Relaxed surfaces of GeAl8Sc3 (Pmmm)

Miller indices refer to the conventional cell with roughly a = 4.1 Å, b = 4.1 Å, c = 12.2 Å. A slab's termination, or an adsorbate's site, needn't be the most stable one. Unless it was free, the lattice is the bulk crystal's, which may come from another functional.

A (113) slab (40 Al, 5 Ge and 15 Sc atoms), relaxed in r2SCAN:
60
Lattice="5.7895 0 0 2.7588 14.9901 0 0 0 24.4062" pbc="T T F"
Al 5.87 4.964 7.336
Al 1.527 7.447 7.297
Al 2.86 9.937 7.304
Al 5.731 14.899 7.339
Al 4.443 2.498 7.358
Al 2.997 4.948 7.356
Ge 5.805 9.921 7.378
Al 4.253 12.461 7.35
Al 2.867 14.903 7.358
Sc 1.545 2.445 7.498
Sc 7.166 12.377 7.5
Sc 4.403 7.511 7.58
Al 1.567 0.747 9.793
Al 3.021 3.292 9.799
Al 5.884 3.298 9.801
Al 4.444 5.699 9.759
Ge 2.935 8.283 9.818
Al 5.885 8.305 9.802
Al 7.25 10.792 9.844
Al 2.913 13.267 9.791
Al 5.757 13.27 9.806
Sc 4.461 0.775 9.852
Sc 1.54 5.826 9.904
Sc 4.351 10.724 9.867
Al 3.039 1.614 12.196
Al 5.934 1.614 12.186
Al 1.573 4.068 12.161
Sc 4.466 4.148 12.224
Al 2.985 6.607 12.203
Ge 5.88 6.607 12.203
Al 4.397 9.147 12.246
Sc 7.294 9.066 12.182
Al 2.932 11.6 12.21
Al 5.826 11.6 12.221
Sc 4.365 14.102 12.203
Al 7.259 14.102 12.203
Sc 1.62 2.49 14.539
Sc 4.43 7.389 14.503
Al 4.51 2.422 14.562
Ge 3.035 4.931 14.588
Al 5.875 4.91 14.604
Al 1.527 7.515 14.647
Al 2.949 9.922 14.607
Al 5.876 9.916 14.606
Sc 7.299 12.439 14.554
Al 4.404 12.467 14.613
Al 2.972 14.934 14.6
Al 5.817 14.937 14.615
Sc 1.568 5.704 16.827
Sc 4.594 0.837 16.906
Sc 4.425 10.769 16.908
Ge 5.955 3.294 17.028
Al 7.317 10.716 17.048
Al 5.863 13.301 17.049
Al 1.718 0.753 17.056
Al 3.111 3.277 17.102
Al 4.444 5.767 17.11
Al 5.89 8.25 17.071
Al 2.974 8.266 17.051
Al 2.999 13.306 17.067

A (001) slab (8 Al, 1 Ge and 3 Sc atoms), relaxed in r2SCAN with the first 4 atoms held:
12
Lattice="4.0616 0 0 0 4.1257 0 0 0 25.142" pbc="T T F"
Al 0 0 11.512
Al 2.031 2.063 11.514
Sc 2.031 0 13.56
Al 0 2.063 13.56
Ge 0 0 7.347
Al 2.031 2.063 7.398
Sc 2.031 0 9.458
Al 0 2.063 9.463
Al 0 0 15.637
Al 2.031 2.063 15.635
Al 0 2.063 17.575
Sc 2.031 0 17.685

A (112) slab (64 Al, 8 Ge and 24 Sc atoms), relaxed in r2SCAN:
96
Lattice="5.7895 0 0 -0.1812 27.0419 0 0 0 25.3628" pbc="T T F"
Al 1.525 4.671 7.442
Sc 4.421 4.831 7.492
Al 0.029 2.349 7.903
Al 2.981 2.364 7.916
Al -0.092 15.723 7.893
Al 2.848 15.753 7.906
Al 4.232 13.419 8.126
Sc 1.362 13.307 8.317
Al 4.169 27.004 8.266
Sc 1.289 26.95 8.422
Ge 0.011 10.906 8.639
Al 2.902 10.93 8.556
Al 2.764 24.547 8.633
Ge -0.094 24.558 8.695
Al 1.536 8.54 9.024
Al 1.42 22.097 8.964
Sc 4.406 8.588 9.248
Sc 4.299 22.223 9.256
Al -0.031 19.71 9.423
Al 2.879 19.684 9.447
Al 0.118 6.113 9.567
Al 2.958 6.1 9.576
Al 4.302 17.259 9.688
Sc 1.412 17.181 9.97
Al 4.424 3.614 10.114
Sc 1.53 3.629 10.229
Al -0.037 14.672 10.424
Al 2.911 14.677 10.403
Al 3.016 1.175 10.543
Al 0.052 1.182 10.553
Al 1.455 12.233 10.91
Sc 4.347 12.18 10.926
Al 1.362 25.804 11
Sc 4.257 25.747 11.059
Al 0.091 9.794 11.333
Ge 2.933 9.78 11.348
Al 0.002 23.354 11.329
Ge 2.836 23.333 11.355
Al 4.345 20.813 11.699
Al 4.443 7.282 11.787
Sc 1.545 7.371 11.848
Sc 1.447 20.936 11.832
Al 0.006 18.441 12.118
Al 2.912 18.437 12.094
Al 0.095 4.894 12.297
Al 3.021 4.893 12.283
Al 1.463 15.962 12.56
Sc 4.359 15.969 12.571
Al 1.567 2.406 12.803
Sc 4.461 2.399 12.792
Al 0.01 13.475 13.08
Al 2.935 13.474 13.066
Al 2.843 26.969 13.245
Al -0.062 26.973 13.269
Sc 1.486 10.996 13.515
Sc 1.403 24.473 13.53
Al 4.377 11.086 13.576
Al 4.294 24.597 13.664
Ge 0.097 8.587 14.015
Al 2.94 8.574 14.03
Ge 0.013 22.077 14.008
Al 2.848 22.055 14.034
Sc 4.382 19.663 14.304
Sc 4.474 6.187 14.437
Al 1.488 19.606 14.362
Al 1.575 6.135 14.453
Al 0.015 17.193 14.82
Al 2.978 17.186 14.81
Al 3.068 3.696 14.939
Al 0.119 3.69 14.96
Sc 1.5 14.739 15.134
Al 4.396 14.754 15.249
Sc 1.619 1.187 15.393
Al 4.519 1.109 15.674
Al 0.072 12.268 15.786
Al 2.913 12.254 15.796
Al -0.03 25.726 15.916
Al 2.881 25.7 15.94
Sc 4.414 9.78 16.115
Sc 4.34 23.186 16.107
Al 1.494 9.827 16.339
Al 1.429 23.313 16.398
Ge 3.019 7.461 16.724
Al 0.085 20.862 16.73
Ge 2.943 20.851 16.668
Al 0.129 7.437 16.807
Sc 1.56 18.46 16.94
Sc 1.669 5.061 17.046
Al 4.47 18.405 17.096
Al 4.588 4.948 17.237
Al 0.049 16.004 17.447
Al 0.182 2.615 17.457
Al 3.122 2.644 17.47
Al 3.002 16.019 17.46
Sc 4.399 13.537 17.871
Al 1.505 13.697 17.921

A (010) slab (24 Al, 3 Ge and 9 Sc atoms), relaxed in r2SCAN with the first 12 atoms held:
36
Lattice="4.0616 0 0 0 12.2191 0 0 0 25.2142" pbc="T T F"
Al 2.031 0 11.576
Al 0 2.074 11.576
Al 2.031 4.064 11.576
Al 0 6.11 11.576
Al 2.031 8.155 11.576
Al 0 10.145 11.576
Ge 0 0 13.639
Sc 2.031 1.977 13.639
Al 0 4.062 13.639
Sc 2.031 6.11 13.639
Al 0 8.157 13.639
Sc 2.031 10.242 13.639
Al 2.031 0 7.298
Al 0 2.102 7.366
Al 2.031 4.068 7.446
Al 2.031 8.151 7.446
Al 0 10.117 7.366
Al 0 6.11 7.464
Ge 0 0 9.509
Sc 2.031 1.97 9.521
Al 0 4.054 9.489
Sc 2.031 6.11 9.538
Al 0 8.166 9.489
Sc 2.031 10.249 9.521
Al 2.031 0 15.713
Al 0 2.079 15.716
Al 2.031 4.068 15.724
Al 0 6.11 15.731
Al 2.031 8.151 15.724
Al 0 10.14 15.716
Ge 0 0 17.702
Sc 2.031 1.956 17.749
Al 0 4.054 17.679
Al 0 8.165 17.679
Sc 2.031 10.263 17.749
Sc 2.031 6.11 17.783
